Relaxed structures from a DFT study of interstitial Ni in YAl3N4 (Cm)

They can include metastable forms and reference structures, such as a clean host or a free molecule. Learned potentials proposed many of the starting structures, and made any amorphous part.

A periodic cell (Al54N72NiY18), relaxed in r2SCAN:
145
Lattice="-6.4205 -3.2708 -10.0826 -5.9223 -11.4476 0.0128 -11.8446 6.5415 0.0256" pbc="T T T"
Y -12.344 -1.642 -10.054
Y -18.167 -9.843 -9.984
Y -18.202 -3.247 -10.043
N -12.212 -13.08 -8.815
N -12.207 -9.861 -8.784
N -18.137 1.709 -8.763
N -18.133 -8.161 -8.684
N -9.572 -8.165 -8.67
N -12.231 -6.544 -8.745
N -18.135 -4.927 -8.743
N -12.242 -3.274 -8.702
N -18.127 -1.58 -8.739
N -12.21 -0.043 -8.664
N -15.49 -9.809 -8.603
N -15.468 -6.544 -8.608
N -21.375 -4.918 -8.595
N -9.563 -4.897 -8.645
N -15.48 -3.268 -8.608
N -9.552 -1.645 -8.63
N -15.456 0.008 -8.593
N -21.339 -8.203 -8.507
Al -10.507 -9.819 -7.997
Al -22.37 -6.548 -7.997
Al -10.52 -6.537 -8.021
Al -16.431 -4.912 -7.983
Al -10.522 -3.272 -7.991
Al -16.429 -1.61 -7.976
Al -10.493 -0.022 -7.961
Al -16.452 1.638 -7.97
Al -16.419 -8.163 -7.948
Al -13.684 -9.833 -7.656
Al -7.78 -4.879 -7.68
Al -19.649 -1.608 -7.673
Al -7.755 -1.639 -7.676
Al -13.696 -6.554 -7.619
Al -19.617 -4.911 -7.627
Al -13.719 -3.27 -7.586
Al -13.702 -0.008 -7.575
Al -19.584 -8.177 -7.544
N -19.547 -3.249 -6.755
N -13.562 -11.456 -6.668
N -13.557 -8.206 -6.66
N -7.669 -6.524 -6.699
N -7.664 -3.264 -6.668
N -19.482 -6.52 -6.599
N -13.61 -4.928 -6.61
N -13.624 -1.637 -6.566
N -13.54 1.634 -6.595
N -11.094 -6.546 -6.163
N -5.183 -1.644 -6.188
N -11.034 -9.821 -6.135
N -16.973 -8.158 -6.08
N -17.019 -4.881 -6.138
N -11.096 -3.277 -6.123
N -17.021 -1.621 -6.142
N -11.051 -0.006 -6.098
N -17.005 1.633 -6.119
Al -6.066 -6.538 -5.65
Al -17.96 -3.249 -5.704
Al -11.945 -11.441 -5.635
Al -11.935 -8.2 -5.625
Al -17.878 -6.518 -5.575
Al -11.97 -4.925 -5.62
Al -6.054 -3.276 -5.643
Al -11.967 -1.627 -5.597
Al -11.93 1.637 -5.573
Y -9.174 -6.485 -5.09
Y -3.271 -1.679 -5.089
Y -9.053 -9.807 -5.013
Y -15.019 -8.174 -5.015
Y -15.116 -4.914 -5.001
Y -9.158 -3.253 -5.05
Y -9.106 -0.004 -5.039
Y -15.07 1.597 -5.025
Y -15.149 -1.711 -4.939
N -18.615 -3.28 -3.873
N -9.095 -11.516 -3.728
N -9.141 -8.095 -3.733
N -14.863 -6.54 -3.657
N -8.959 -4.881 -3.703
N -14.591 -3.346 -3.691
N -8.955 -1.64 -3.695
N -14.861 -0.032 -3.677
N -8.988 1.631 -3.693
N -14.899 3.247 -3.692
N -12.275 -8.194 -3.576
N -6.354 -6.499 -3.602
N -12.114 -4.966 -3.57
N -6.299 -3.259 -3.593
N -12.13 -1.613 -3.55
N -6.347 -0.005 -3.598
N -18.137 -6.521 -3.517
N -12.221 1.637 -3.545
Al -7.378 -11.449 -3.016
Al -7.486 -8.076 -2.954
Al -7.27 -4.876 -2.965
Al -12.91 -3.298 -3.019
Al -7.264 -1.642 -2.957
Al -13.158 -6.558 -2.912
Al -13.161 -0.007 -2.928
Al -7.288 1.621 -2.946
Al -13.2 3.276 -2.943
Ni -17.293 -2.541 -2.848
Al -10.549 -8.168 -2.585
Al -10.408 -4.935 -2.572
Al -4.541 -3.279 -2.608
Al -10.406 -1.618 -2.566
Al -16.37 -0.018 -2.598
Al -4.607 -0.015 -2.613
Al -10.456 1.626 -2.576
Al -16.333 -6.579 -2.539
Al -15.424 -3.441 -2.094
N -10.392 -9.819 -1.613
N -10.35 -6.538 -1.578
N -4.412 -4.932 -1.636
N -10.361 -3.276 -1.601
N -16.09 -1.655 -1.578
N -4.457 -1.652 -1.612
N -10.318 0 -1.59
N -10.307 3.24 -1.581
N -16.037 -5.072 -1.436
N -7.943 -8.153 -1.071
N -7.847 -4.901 -1.081
N -7.857 -1.651 -1.085
N -1.97 0.012 -1.142
N -7.834 1.602 -1.074
N -13.778 3.288 -1.08
N -13.646 -6.64 -1.01
N -13.821 -3.325 -1.044
N -13.711 0.025 -1.044
Al -8.778 -9.81 -0.584
Al -8.736 -3.277 -0.558
Al -2.838 -1.624 -0.601
Al -8.721 -0.011 -0.559
Al -14.648 1.65 -0.568
Al -8.75 -6.524 -0.545
Al -8.703 3.225 -0.541
Al -14.587 -1.548 -0.438
Al -14.542 -5.11 -0.331
Y -5.929 -8.195 -0.125
Y -17.761 -4.877 -0.102
Y -5.903 -4.914 -0.008
Y -11.856 -3.292 0.014
Y -5.938 -1.627 0.011
Y -11.839 3.311 -0.006

A periodic cell (Al27N36NiY9), relaxed in r2SCAN:
73
Lattice="0 -9.8123 0 9.1326 0 5.0285 -8.6343 -4.9061 5.0669" pbc="T T T"
Y 0.005 -6.587 0.019
Y 0.023 -3.304 0.018
N 0.156 -8.247 1.352
N 0.13 -4.942 1.365
N 0.078 -1.68 1.385
N 2.785 -3.289 1.554
N 2.752 -9.89 2.069
Al 1.827 -4.943 2.123
Al 1.816 -8.215 2.189
Al 1.701 -1.706 2.256
Al -1.337 -8.211 2.457
Al -1.37 -4.912 2.459
Al -1.381 -1.639 2.494
Al 4.661 -0.038 2.574
N -1.25 -6.558 3.416
N 4.712 -4.932 3.44
N -1.25 -9.815 3.472
N 4.793 -8.175 3.478
N -1.315 -3.303 3.481
N 4.823 -1.686 3.508
N -4.635 -12.941 3.774
Al -5.498 -4.768 3.754
N -4.687 -9.765 3.945
N -4.618 -6.511 3.867
N 1.221 -8.166 4.026
N 1.234 -4.918 3.988
N 1.147 -11.506 4.069
Al -5.564 -11.411 4.421
Al -5.563 -8.143 4.421
Al 6.334 -4.912 4.445
Al 0.338 -9.818 4.526
Al 6.391 -8.191 4.483
Al 0.348 -6.547 4.478
Al 0.292 -3.305 4.524
Al 6.409 -1.63 4.5
Y 3.179 -11.379 4.94
Y 3.213 -8.165 4.993
Y 3.191 -4.879 5.022
Y -2.768 -9.829 5.053
Y -2.68 -6.528 5.101
Y -8.42 -4.969 5.058
Y -2.849 -3.337 5.09
Ni -5.31 -5.879 5.609
N 3.347 -3.193 6.309
N -2.6 -11.476 6.376
N 3.333 -9.791 6.357
N -2.586 -8.203 6.404
N 3.375 -6.533 6.356
N -5.833 -11.493 6.542
N 0.063 -9.813 6.529
N 6.043 -8.181 6.49
N 0.049 -6.563 6.483
N -2.518 -4.919 6.485
N 6.007 -4.878 6.464
N 0.044 -3.246 6.501
N 6.052 -1.577 6.482
Al 5.113 -6.563 7.048
Al 5.096 -3.152 6.996
Al -0.904 -11.448 7.133
Al 5.041 -9.79 7.1
Al -0.886 -8.193 7.15
Al -0.816 -4.895 7.19
Al 1.786 -12.971 7.352
Al 1.804 -6.564 7.369
Al -4.039 -11.47 7.529
Al 1.839 -9.786 7.461
Al -4.039 -8.184 7.544
N 1.902 -4.847 8.184
N 1.963 -8.134 8.437
N 1.949 -11.413 8.451
N -1.408 -11.442 9.01
N -1.388 -8.196 9.024
N -1.296 -4.905 9.077

A periodic cell (Al27N36NiY9), relaxed in r2SCAN:
73
Lattice="0 -9.8123 0 9.1326 0 5.0285 -8.6343 -4.9061 5.0669" pbc="T T T"
Y 0 -6.553 0.016
N 0.167 -8.22 1.332
N 0.167 -4.886 1.329
Ni -1.786 -1.643 1.346
N 0.253 -1.645 1.402
Al 2.016 -1.647 2.02
Al 1.877 -8.193 2.061
Al 1.876 -4.913 2.059
Al -1.291 -8.223 2.462
Al -1.292 -4.886 2.457
Al -0.437 -11.461 3.086
N 4.652 -1.647 3.258
N 4.731 -8.178 3.357
N -1.173 -6.553 3.397
N 4.731 -4.93 3.355
N -1.017 -9.747 3.601
N -1.019 -3.363 3.599
N -4.675 -9.827 3.897
N -4.676 -3.279 3.896
N 1.375 -8.142 3.956
N -4.629 -6.554 3.966
N 1.375 -4.967 3.954
N 1.257 -1.648 3.99
Al 6.277 -1.648 4.261
Al -5.548 -11.459 4.445
Al 6.331 -8.19 4.39
Al 0.435 -6.555 4.445
Al 6.33 -4.917 4.389
Al -5.54 -8.187 4.456
Al -5.54 -4.923 4.456
Al 0.525 -9.679 4.669
Al 0.525 -3.429 4.664
Y -2.72 -9.848 4.953
Y 3.293 -8.137 5.011
Y -2.679 -6.554 5.002
Y 3.293 -4.973 5.008
Y -2.721 -3.265 4.954
Y 9.052 -3.244 5.026
Y 3.308 -1.649 5.043
Y 9.05 -0.046 5.022
N 5.539 -1.646 6.199
N -2.542 -11.463 6.331
N 3.219 -9.771 6.333
N -2.561 -8.222 6.302
N -2.561 -4.887 6.303
N 3.219 -3.342 6.334
N 3.369 -6.555 6.417
N -5.811 -11.459 6.478
N -5.783 -8.214 6.481
N 6.02 -8.212 6.485
N 0.096 -6.554 6.469
N -5.783 -4.892 6.48
N 6.019 -4.898 6.485
N 0.121 -9.815 6.568
N 0.12 -3.296 6.564
Al -0.86 -11.463 7.125
Al 4.948 -9.809 7.052
Al -0.874 -8.202 7.086
Al 5.079 -6.555 7.134
Al -0.875 -4.907 7.084
Al 4.948 -3.298 7.051
Al -4.032 -11.461 7.438
Al -4.03 -8.217 7.421
Al -4.031 -4.89 7.42
Al 1.842 -9.806 7.53
Al 1.865 -6.556 7.493
Al 1.84 -3.304 7.529
N 1.972 -11.462 8.482
N 1.962 -8.17 8.509
N 1.964 -4.941 8.507
N -1.467 -8.213 8.888
N -1.468 -4.896 8.888
N -1.416 -11.459 8.985

A periodic cell (Al27N36NiY9, charge +4), relaxed in HSE06:
73
Lattice="0 -9.8123 0 9.1326 0 5.0285 -8.6343 -4.9061 5.0669" pbc="T T T"
Y 0.035 -9.752 0.04
Y 0.032 -3.333 0.041
N 0.148 -1.636 1.286
N 0.23 -8.031 1.439
N 0.229 -5.056 1.437
N 2.697 -6.542 1.535
Al 2.096 -8.319 2.021
Al 2.095 -4.766 2.022
Al 1.863 -1.637 2.047
Al -1.424 -8.252 2.409
Al -1.424 -4.834 2.408
Al -1.365 -1.636 2.397
Ni 0.684 -6.543 2.562
N -1.227 -9.817 3.393
N 4.68 -8.209 3.398
N -1.031 -6.543 3.374
N 4.68 -4.877 3.396
N -1.228 -3.269 3.393
N 4.756 -1.637 3.443
N -4.655 -9.819 3.946
N 1.263 -8.024 3.862
N -4.592 -6.542 3.927
N 1.262 -5.06 3.864
N -4.655 -3.265 3.946
N 1.292 -1.637 3.908
Al -5.55 -11.449 4.333
Al 0.353 -9.843 4.431
Al -5.504 -8.165 4.425
Al 6.304 -8.195 4.426
Al -5.504 -4.921 4.424
Al 6.303 -4.89 4.425
Al 0.353 -3.244 4.431
Al 6.358 -1.637 4.474
Al 0.449 -6.542 4.827
Y -2.732 -9.809 5.032
Y 3.209 -8.18 5.023
Y -2.637 -6.544 4.979
Y 3.21 -4.908 5.022
Y -2.732 -3.278 5.031
Y 3.229 -1.637 5.02
N -2.539 -8.141 6.349
N -2.539 -4.947 6.35
N -2.584 -11.451 6.351
N 0.1 -9.793 6.442
N 3.346 -9.8 6.353
N 3.317 -6.544 6.361
N 0.1 -3.294 6.441
N 3.346 -3.287 6.353
N 6.026 -8.171 6.478
N -5.764 -8.115 6.478
N -5.764 -4.971 6.477
N 6.026 -4.914 6.477
N 6.017 -1.636 6.482
N 0.106 -6.543 6.628
Al -0.865 -11.45 7.063
Al 5.044 -9.829 7.102
Al 5.031 -6.543 7.089
Al 5.044 -3.256 7.102
Al -0.868 -8.196 7.166
Al -0.868 -4.89 7.166
Al 1.864 -9.795 7.448
Al 1.864 -3.292 7.447
Al -3.976 -8.125 7.497
Al -3.976 -4.961 7.498
Al -3.944 -11.45 7.571
Al 1.896 -6.544 7.561
N 1.95 -11.451 8.415
N 1.973 -8.19 8.507
N 1.974 -4.898 8.506
N -1.484 -11.448 8.944
N -1.381 -14.694 9.031
N -1.383 -8.203 9.03
Y 0.442 -11.45 9.941

A periodic cell (Al27N36NiY9, charge +3, net moment 1 μB), relaxed in HSE06:
73
Lattice="0 -9.8123 0 9.1326 0 5.0285 -8.6343 -4.9061 5.0669" pbc="T T T"
Y 0.015 -9.751 0.077
Y 0.014 -3.363 0.078
N 0.15 -1.651 1.31
N 0.218 -8.03 1.454
N 0.218 -5.085 1.454
Al 2.095 -8.283 2.009
Al 2.095 -4.827 2.012
Al 1.865 -1.649 2.068
Al -1.364 -1.652 2.42
Al -1.439 -8.227 2.461
Al -1.44 -4.889 2.461
Ni 0.621 -6.556 2.614
N -1.223 -9.83 3.402
N 4.67 -8.204 3.422
N 4.67 -4.911 3.42
N -1.223 -3.286 3.402
N -1.181 -6.557 3.493
N 4.742 -1.651 3.455
N 1.237 -8.036 3.885
N -4.653 -6.554 3.939
N 1.238 -5.068 3.887
N 1.292 -1.647 3.926
N -4.639 -9.821 3.955
N 7.236 -9.798 3.992
N -4.638 -3.286 3.955
N 7.236 -3.309 3.992
Al -5.518 -11.46 4.416
Al 0.362 -9.839 4.436
Al -5.521 -8.189 4.441
Al 6.293 -8.193 4.449
Al -5.521 -4.92 4.441
Al 6.293 -4.915 4.448
Al 0.363 -3.271 4.436
Al 6.346 -1.648 4.492
Al 0.36 -6.552 4.848
Y -2.714 -9.817 5.046
Y 3.182 -8.178 5.036
Y 3.185 -4.934 5.037
Y -2.713 -3.296 5.045
Y 3.225 -1.65 5.043
Y -2.753 -6.556 5.064
N -2.562 -11.463 6.361
N 3.343 -9.806 6.366
N -2.54 -8.184 6.398
N 3.31 -6.557 6.389
N -2.54 -4.929 6.398
N 3.343 -3.306 6.366
N -5.781 -11.461 6.519
N 0.112 -9.809 6.467
N 6.016 -8.179 6.493
N -5.768 -8.14 6.499
N -5.768 -4.97 6.499
N 6.016 -4.931 6.493
N 0.111 -3.301 6.467
N 6.013 -1.649 6.499
N 0.098 -6.554 6.673
Al -0.86 -11.461 7.078
Al 5.042 -9.832 7.117
Al 5.026 -6.555 7.114
Al 5.042 -3.277 7.117
Al -0.867 -8.215 7.197
Al -0.868 -4.894 7.197
Al -3.98 -11.464 7.528
Al 1.871 -9.816 7.476
Al -3.987 -8.163 7.531
Al -3.987 -4.951 7.532
Al 1.87 -3.299 7.476
Al 1.889 -6.558 7.588
N 1.987 -11.464 8.448
N 1.956 -8.213 8.533
N 1.957 -4.902 8.532
N -1.476 -11.459 8.962
Y 0.451 -11.464 9.953

A periodic cell (Al27N36NiY9, charge +2, net moment 2 μB), relaxed in HSE06:
73
Lattice="0 -9.8123 0 9.1326 0 5.0285 -8.6343 -4.9061 5.0669" pbc="T T T"
Y -0.077 -9.815 0.061
Y -0.076 -6.504 0.06
N 0.361 -4.854 1.327
N 0.359 -1.655 1.328
N 0.186 -8.159 1.37
Ni -2.18 -3.252 1.687
Al 2.105 -4.884 1.959
Al 2.103 -1.618 1.956
Al 1.898 -8.157 2.103
Al -1.273 -8.16 2.5
Al -0.404 -11.364 2.94
Al -0.403 -4.954 2.939
N 4.657 -4.892 3.303
N 4.657 -1.614 3.304
N 4.732 -8.16 3.399
N -1.076 -3.254 3.427
N -1.054 -9.751 3.538
N -1.052 -6.569 3.537
N -4.749 -13.061 3.912
N -4.618 -9.828 3.939
N -4.617 -6.481 3.939
N 7.153 -6.496 3.942
N 7.153 -0.002 3.942
N 1.207 -11.413 3.991
N 1.416 -8.157 4.03
N 1.209 -4.899 3.989
N 7.198 -3.25 4.009
Al -5.461 -8.155 4.397
Al 6.315 -8.156 4.44
Al 6.227 -4.878 4.381
Al 6.227 -1.621 4.382
Al -5.566 -11.428 4.489
Al -5.567 -4.884 4.487
Al 0.484 -9.665 4.676
Al 0.485 -6.648 4.676
Al 0.552 -3.251 4.784
Y -2.746 -3.251 4.91
Y 3.235 -11.394 4.988
Y -2.679 -9.795 5.015
Y -8.535 -8.159 5.021
Y -2.678 -6.523 5.015
Y 3.237 -4.92 4.991
Y 3.335 -8.16 5.084
N -2.555 -11.467 6.302
N -2.556 -4.849 6.301
N 5.662 -4.746 6.303
N 2.961 -3.25 6.268
N 5.667 -1.752 6.306
N 3.312 -9.822 6.386
N -5.684 -8.156 6.429
N -2.497 -8.158 6.367
N 3.311 -6.496 6.386
N -5.751 -11.463 6.505
N 6.032 -8.156 6.524
N -5.752 -4.851 6.504
N 0.023 -13.063 6.621
N 0.11 -9.783 6.592
N 0.109 -6.53 6.592
Al 5.029 -9.848 7.108
Al 5.029 -6.464 7.108
Al 4.602 -3.248 7.081
Al -0.914 -11.419 7.16
Al -0.851 -8.156 7.181
Al -0.915 -4.894 7.16
Al -4.006 -11.467 7.447
Al -3.992 -8.159 7.427
Al -4.006 -4.853 7.447
Al 1.873 -9.816 7.53
Al 1.873 -6.503 7.53
Al 1.724 -13.066 7.594
N 2.045 -8.159 8.463
N 1.921 -11.421 8.559
N 1.92 -4.898 8.56

A periodic cell (Al27N36NiY9, charge +1, net moment 1 μB), relaxed in HSE06:
73
Lattice="0 -9.8123 0 9.1326 0 5.0285 -8.6343 -4.9061 5.0669" pbc="T T T"
Y -0.033 -3.252 0.04
Y -0.074 -9.824 0.059
Y -0.074 -6.494 0.059
N 0.43 -4.875 1.33
N 0.427 -1.631 1.33
N 0.195 -8.159 1.356
Al 2.155 -4.889 1.974
Ni -2.238 -3.262 1.986
Al 2.151 -1.613 1.974
Al 1.911 -8.157 2.088
Al -1.259 -8.16 2.494
Al -0.369 -11.373 2.924
Al -0.364 -4.948 2.926
N 4.648 -4.894 3.281
N 4.649 -1.611 3.283
N 4.75 -8.16 3.392
N -1.038 -9.758 3.524
N -1.033 -6.562 3.524
N -0.975 -3.255 3.512
N -4.762 -13.061 3.905
N -4.641 -9.82 3.929
N -4.639 -6.488 3.928
N 7.153 -6.488 3.939
N 7.153 -0.009 3.939
N 1.248 -11.399 3.99
N 1.416 -8.158 4.014
N 1.25 -4.915 3.991
Al -5.505 -8.155 4.421
Al 6.322 -8.155 4.442
Al 6.216 -4.858 4.393
Al 6.216 -1.641 4.396
Al -5.572 -11.43 4.481
Al -5.572 -4.881 4.481
Al 0.501 -9.674 4.667
Al 0.505 -6.641 4.67
Al 0.581 -3.251 4.787
Y -2.742 -3.25 4.894
Y 3.272 -11.382 5.016
Y -2.686 -9.802 4.981
Y -2.684 -6.513 4.978
Y 3.275 -4.935 5.017
Y 3.331 -8.157 5.062
N -2.547 -11.466 6.285
N -2.502 -8.156 6.307
N -2.547 -4.849 6.285
N 5.594 -4.775 6.255
N 2.949 -3.251 6.265
N 5.598 -1.724 6.258
N 3.261 -9.783 6.399
N -5.654 -8.156 6.437
N 3.261 -6.535 6.399
N -5.727 -11.476 6.495
N 6.03 -8.156 6.521
N -5.728 -4.839 6.496
N 0.03 -13.062 6.629
N 0.1 -9.782 6.578
N 0.1 -6.531 6.579
Al 4.999 -9.849 7.088
Al 4.999 -6.464 7.088
Al 4.618 -3.247 7.057
Al -0.911 -11.417 7.156
Al -0.868 -8.156 7.159
Al -0.911 -4.895 7.156
Al -3.99 -11.468 7.438
Al -3.969 -8.158 7.412
Al -3.99 -4.851 7.438
Al 1.724 -13.066 7.596
Al 1.837 -9.794 7.554
Al 1.837 -6.525 7.555
N 1.96 -8.159 8.54
N 1.912 -11.421 8.558
N 1.913 -4.897 8.558
N -1.473 -8.155 8.991

A periodic cell (Al27N36NiY9, charge +4), relaxed in DD-RSH-CAM:
73
Lattice="0 -9.8123 0 9.1326 0 5.0285 -8.6343 -4.9061 5.0669" pbc="T T T"
Y 0.036 -9.749 0.04
Y 0.034 -3.337 0.04
N 0.145 -1.637 1.286
N 0.222 -8.014 1.441
N 0.222 -5.072 1.44
N 2.675 -6.542 1.556
Al 2.086 -8.319 2.018
Al 2.085 -4.765 2.018
Al 1.857 -1.636 2.05
Al -1.423 -8.251 2.412
Al -1.423 -4.838 2.412
Al -1.362 -1.638 2.401
Ni 0.673 -6.543 2.57
N -1.223 -9.816 3.394
N 4.688 -8.21 3.401
N -1.023 -6.544 3.379
N 4.688 -4.879 3.4
N -1.223 -3.272 3.394
N 4.758 -1.638 3.443
N -4.651 -9.819 3.941
N 1.258 -8.011 3.858
N -4.594 -6.541 3.927
N 1.257 -5.072 3.858
N -4.651 -3.264 3.941
N 1.291 -1.636 3.91
Al -5.544 -11.448 4.308
Al 0.351 -9.844 4.432
Al -5.502 -8.166 4.42
Al 6.306 -8.194 4.424
Al -5.502 -4.918 4.42
Al 6.306 -4.89 4.423
Al 0.351 -3.242 4.432
Al 6.356 -1.636 4.473
Al 0.448 -6.541 4.838
Y -2.73 -9.807 5.032
Y 3.211 -8.175 5.019
Y -2.646 -6.544 4.986
Y 3.212 -4.912 5.019
Y -2.729 -3.282 5.032
Y 3.232 -1.637 5.02
N 3.348 -9.798 6.349
N -2.54 -8.143 6.349
N -2.54 -4.945 6.35
N 3.348 -3.29 6.348
N -2.588 -11.451 6.35
N 0.1 -9.794 6.444
N 3.319 -6.544 6.36
N 0.1 -3.292 6.444
N 6.029 -8.171 6.483
N -5.77 -8.115 6.482
N -5.77 -4.969 6.482
N 6.029 -4.915 6.482
N 6.018 -1.636 6.486
N 0.102 -6.543 6.635
Al -0.871 -11.449 7.059
Al 5.043 -9.825 7.097
Al 5.03 -6.543 7.089
Al 5.044 -3.259 7.097
Al -0.871 -8.199 7.167
Al -0.871 -4.886 7.167
Al 1.87 -9.794 7.445
Al 1.87 -3.296 7.444
Al -3.971 -8.128 7.5
Al -3.971 -4.961 7.5
Al -3.938 -11.45 7.577
Al 1.901 -6.545 7.56
N 1.959 -11.451 8.405
N 1.978 -8.19 8.508
N 1.978 -4.899 8.508
N -1.483 -11.447 8.941
N -1.381 -14.694 9.031
N -1.382 -8.201 9.03
Y 0.445 -11.45 9.922

A periodic cell (Al27N36NiY9, charge +3, net moment 1 μB), relaxed in DD-RSH-CAM:
73
Lattice="0 -9.8123 0 9.1326 0 5.0285 -8.6343 -4.9061 5.0669" pbc="T T T"
Y 0.011 -9.776 0.056
Y 0.01 -3.338 0.054
N 0.149 -1.651 1.312
N 0.216 -8.074 1.436
N 0.214 -5.044 1.43
Al 2.092 -8.305 2
Al 2.087 -4.804 2.005
Al 1.861 -1.649 2.068
Al -1.357 -1.651 2.427
Al -1.435 -8.23 2.467
Al -1.433 -4.883 2.465
Ni 0.633 -6.556 2.601
N -1.223 -9.832 3.413
N 4.672 -8.203 3.424
N 4.674 -4.91 3.422
N -1.221 -3.282 3.412
N -1.184 -6.556 3.497
N 4.743 -1.65 3.457
N 1.241 -8.068 3.899
N -4.655 -6.554 3.932
N 1.246 -5.038 3.904
N 1.292 -1.648 3.929
N -4.64 -9.823 3.958
N 7.228 -9.801 3.985
N -4.639 -3.284 3.959
N 7.228 -3.307 3.984
Al -5.522 -11.46 4.412
Al 0.359 -9.85 4.444
Al -5.521 -8.188 4.432
Al 6.293 -8.194 4.447
Al -5.52 -4.921 4.431
Al 6.294 -4.916 4.446
Al 0.364 -3.264 4.443
Al 6.34 -1.649 4.49
Al 0.345 -6.548 4.839
Y 3.19 -8.184 5.04
Y 3.196 -4.928 5.041
Y -2.715 -3.293 5.05
Y 3.224 -1.65 5.042
Y -2.717 -9.82 5.05
Y -2.76 -6.556 5.06
N -2.569 -11.463 6.368
N 3.344 -9.81 6.368
N -2.541 -8.182 6.394
N 3.316 -6.558 6.381
N -2.541 -4.931 6.394
N 3.345 -3.301 6.369
N -5.81 -11.461 6.542
N 0.108 -9.812 6.477
N 6.019 -8.182 6.498
N -5.763 -8.134 6.5
N -5.762 -4.978 6.498
N 6.018 -4.928 6.498
N 0.106 -3.298 6.477
N 6.016 -1.649 6.503
N 0.1 -6.555 6.665
Al -0.868 -11.461 7.088
Al 5.041 -9.834 7.119
Al 5.028 -6.556 7.112
Al 5.041 -3.276 7.12
Al -0.873 -8.214 7.191
Al -0.873 -4.895 7.192
Al -3.985 -11.462 7.531
Al 1.875 -9.818 7.478
Al -3.977 -8.162 7.535
Al -3.976 -4.952 7.535
Al 1.874 -3.296 7.478
Al 1.897 -6.557 7.577
N 1.985 -11.463 8.456
N 1.964 -8.209 8.524
N 1.964 -4.904 8.525
N -1.471 -11.46 8.971
Y 0.454 -11.465 9.966

A periodic cell (Al27N36NiY9, charge +2, net moment 2 μB), relaxed in DD-RSH-CAM:
73
Lattice="0 -9.8123 0 9.1326 0 5.0285 -8.6343 -4.9061 5.0669" pbc="T T T"
Y -0.082 -9.817 0.065
Y -0.082 -6.501 0.065
N 0.336 -4.842 1.336
N 0.336 -1.665 1.336
N 0.186 -8.159 1.369
Ni -2.119 -3.25 1.588
Al 2.093 -4.887 1.953
Al 2.092 -1.618 1.951
Al 1.894 -8.158 2.105
Al -1.259 -8.158 2.509
Al -0.391 -11.37 2.967
Al -0.391 -4.946 2.967
N 4.658 -4.889 3.297
N 4.658 -1.614 3.296
N 4.73 -8.158 3.391
N -1.045 -9.749 3.549
N -1.044 -6.567 3.549
N -1.065 -3.252 3.457
N -4.745 -13.062 3.899
N -4.611 -9.831 3.934
N 7.151 -9.813 3.942
N -4.61 -6.48 3.934
N 7.151 -6.5 3.942
N 1.208 -11.413 4.004
N 1.415 -8.157 4.036
N 1.21 -4.901 4.003
N 7.208 -3.25 4.063
Al -5.45 -8.156 4.376
Al 6.311 -8.157 4.433
Al 6.218 -4.89 4.383
Al 6.217 -1.61 4.384
Al -5.566 -11.429 4.478
Al -5.567 -4.883 4.477
Al 0.487 -9.664 4.684
Al 0.487 -6.651 4.684
Al 0.553 -3.251 4.801
Y -2.748 -3.25 4.91
Y 3.246 -11.397 4.995
Y -2.676 -9.792 5.02
Y -8.481 -8.16 5
Y -2.676 -6.525 5.019
Y 3.247 -4.917 4.997
Y 3.339 -8.16 5.082
N -2.557 -11.466 6.299
N -2.558 -4.85 6.299
N 5.638 -4.76 6.285
N 2.959 -3.251 6.273
N 5.64 -1.739 6.285
N 3.301 -9.82 6.379
N -5.699 -8.158 6.423
N -2.496 -8.158 6.38
N 3.3 -6.498 6.378
N -5.76 -11.459 6.502
N 6.028 -8.156 6.519
N -5.761 -4.857 6.501
N 0.024 -13.064 6.635
N 0.104 -9.78 6.603
N 0.104 -6.534 6.602
Al 5.02 -9.855 7.099
Al 5.019 -6.457 7.098
Al 4.615 -3.25 7.067
Al -0.921 -11.423 7.164
Al -0.856 -8.157 7.197
Al -0.921 -4.892 7.163
Al -4.008 -11.462 7.441
Al -4.001 -8.158 7.423
Al -4.008 -4.854 7.441
Al 1.874 -9.816 7.523
Al 1.874 -6.499 7.523
Al 1.726 -13.063 7.596
N 2.068 -8.157 8.444
N 1.918 -11.414 8.567
N 1.918 -4.9 8.566

A periodic cell (Al27N36NiY9, charge +1, net moment 1 μB), relaxed in DD-RSH-CAM:
73
Lattice="0 -9.8123 0 9.1326 0 5.0285 -8.6343 -4.9061 5.0669" pbc="T T T"
Y -0.021 -3.253 0.038
Y -0.073 -9.823 0.059
Y -0.072 -6.494 0.06
N 0.425 -4.873 1.338
N 0.424 -1.633 1.337
N 0.197 -8.159 1.354
Ni -2.234 -3.259 1.936
Al 2.155 -4.891 1.963
Al 2.153 -1.613 1.963
Al 1.908 -8.158 2.087
Al -1.242 -8.159 2.503
Al -0.346 -11.377 2.945
Al -0.343 -4.941 2.947
N 4.648 -4.894 3.277
N 4.649 -1.609 3.278
N 4.751 -8.158 3.386
N -1.028 -9.76 3.531
N -1.028 -6.558 3.531
N -0.965 -3.253 3.524
N -4.754 -13.061 3.898
N -4.641 -9.821 3.927
N -4.64 -6.489 3.926
N 7.154 -0.009 3.938
N 1.249 -11.397 4.006
N 1.414 -8.158 4.017
N 1.25 -4.917 4.008
Al -5.507 -8.156 4.413
Al 6.322 -8.156 4.435
Al 6.212 -4.863 4.39
Al 6.213 -1.637 4.392
Al -5.572 -11.432 4.471
Al -5.571 -4.88 4.471
Al 0.501 -9.671 4.678
Al 0.502 -6.644 4.678
Al 0.584 -3.251 4.799
Y -2.732 -3.252 4.89
Y 3.278 -11.385 5.022
Y -2.683 -9.8 4.978
Y -2.683 -6.515 4.977
Y 3.28 -4.931 5.023
Y 3.332 -8.159 5.058
N 5.571 -4.792 6.241
N 5.574 -1.708 6.243
N -2.548 -11.465 6.281
N -2.504 -8.157 6.308
N -2.547 -4.851 6.281
N 2.947 -3.252 6.27
N 3.251 -9.778 6.395
N -5.656 -8.158 6.435
N 3.249 -6.539 6.395
N -5.728 -11.475 6.493
N 6.024 -8.156 6.519
N -5.73 -4.84 6.493
N 0.03 -13.063 6.637
N 0.096 -9.781 6.588
N 0.096 -6.534 6.586
Al 4.987 -9.845 7.086
Al 4.985 -6.469 7.085
Al 4.622 -3.249 7.051
Al -0.917 -11.419 7.157
Al -0.875 -8.156 7.165
Al -0.916 -4.895 7.157
Al -3.989 -11.466 7.433
Al -3.97 -8.157 7.41
Al -3.989 -4.85 7.432
Al 1.723 -13.063 7.597
Al 1.837 -9.79 7.553
Al 1.836 -6.524 7.554
N 1.964 -8.157 8.541
N 1.914 -11.418 8.56
N 1.915 -4.896 8.56
N -1.48 -11.397 9.005
N -1.472 -8.156 9.003
